Relaxed point defects in Nb2C (P-31m)

Each is one defect in a periodic cell, named by the atoms that it adds and removes. Nearby atoms may have rearranged, and its site needn't be the most stable one. Unless it was free, the lattice is the bulk crystal's, which may come from another functional.

Pb in place of one Nb atom (C18Nb35Pb), relaxed in r2SCAN:
54
Lattice="0 9.4071 0 8.1468 -4.7036 0 0 0 -9.8971" pbc="T T T"
C 5.405 0 -9.866
C 2.705 4.704 -9.882
Pb 1.786 0 -8.774
Nb 7.241 -3.109 -8.693
Nb 7.29 0 -8.665
Nb 1.823 3.086 -8.678
Nb 7.241 3.109 -8.693
Nb 4.551 4.704 -8.658
Nb 1.823 6.321 -8.678
Nb 4.544 -1.588 -8.599
Nb 4.544 1.588 -8.599
C 5.47 -3.144 -7.425
C 0.03 3.132 -7.427
C 5.47 3.144 -7.425
C 0.03 6.276 -7.427
C 2.806 1.682 -7.3
C 2.806 7.725 -7.3
Nb 6.387 -1.592 -6.171
Nb 3.635 0 -6.161
Nb 0.97 1.591 -6.18
Nb 6.387 1.592 -6.171
Nb 0.895 4.704 -6.191
Nb 6.378 4.704 -6.207
Nb 0.97 7.816 -6.18
Nb 3.719 3.157 -6.12
Nb 3.719 6.25 -6.12
C 0.011 0 -4.946
C 5.445 0 -4.947
C 2.698 4.704 -4.923
Nb 7.216 -3.114 -3.732
Nb 4.492 -1.58 -3.717
Nb 1.827 0 -3.713
Nb 7.263 0 -3.712
Nb 4.492 1.58 -3.717
Nb 1.784 3.118 -3.713
Nb 7.216 3.114 -3.732
Nb 4.537 4.704 -3.723
Nb 1.784 6.289 -3.713
C 5.398 -3.103 -2.503
C 8.124 -1.566 -2.473
C 2.687 1.569 -2.477
C 8.124 1.566 -2.473
C 5.398 3.103 -2.503
C 2.687 7.838 -2.477
Nb 3.598 0 -1.258
Nb 0.866 1.588 -1.259
Nb 6.205 4.704 -1.308
Nb 0.866 7.819 -1.259
Nb 6.318 -1.57 -1.229
Nb 6.318 1.57 -1.229
Nb 3.606 3.118 -1.236
Nb 0.863 4.704 -1.223
Nb 3.606 6.289 -1.236
C 7.91 4.704 -0.15

Pb in place of one C atom (C17Nb36Pb), relaxed in r2SCAN:
54
Lattice="0 9.4071 0 8.1468 -4.7036 0 0 0 -9.8971" pbc="T T T"
Nb 6.949 -3.298 -8.926
Nb 7.252 0.343 -8.926
Nb 2.107 2.962 -8.927
Nb 4.504 -1.572 -8.661
Nb 1.833 -0.017 -8.66
Nb 1.823 6.3 -8.661
Nb 4.573 1.57 -8.642
Nb 7.225 3.175 -8.642
Nb 4.509 4.67 -8.642
C 2.72 -1.565 -7.437
C 2.787 1.532 -7.421
Pb 0.005 3.139 -7.421
C 5.436 3.138 -7.405
C 5.369 6.235 -7.421
C 0.005 6.351 -7.421
Nb 3.647 -0.034 -6.2
Nb 6.333 1.596 -6.182
Nb 3.652 3.132 -6.182
Nb 6.322 4.687 -6.182
Nb 3.583 6.274 -6.2
Nb 0.93 7.879 -6.2
Nb 6.049 -1.74 -5.917
Nb 1.208 1.404 -5.916
Nb 0.904 5.048 -5.916
C 5.413 0.028 -4.893
C 2.754 4.713 -4.893
C 8.141 4.674 -4.893
Nb 4.464 1.601 -3.767
Nb 7.253 3.065 -3.767
Nb 4.59 4.749 -3.767
Nb 7.243 -3.121 -3.707
Nb 7.258 -0.001 -3.707
Nb 1.806 3.13 -3.707
Nb 4.486 -1.56 -3.642
Nb 1.832 -0.039 -3.643
Nb 1.842 6.31 -3.642
C 5.436 3.138 -2.565
C 5.457 -3.121 -2.473
C 2.699 1.582 -2.473
C 0.004 3.138 -2.473
C 0.005 6.25 -2.473
C 2.72 -1.565 -2.38
Nb 6.314 1.606 -1.303
Nb 3.67 3.144 -1.303
Nb 6.324 4.665 -1.303
Nb 6.35 -1.574 -1.238
Nb 3.565 0.045 -1.178
Nb 0.913 1.582 -1.238
Nb 0.898 4.703 -1.238
Nb 3.692 6.304 -1.178
Nb 0.903 7.768 -1.178
C 5.403 0.01 -0.052
C 2.743 4.731 -0.052
C 0.015 9.378 -0.052
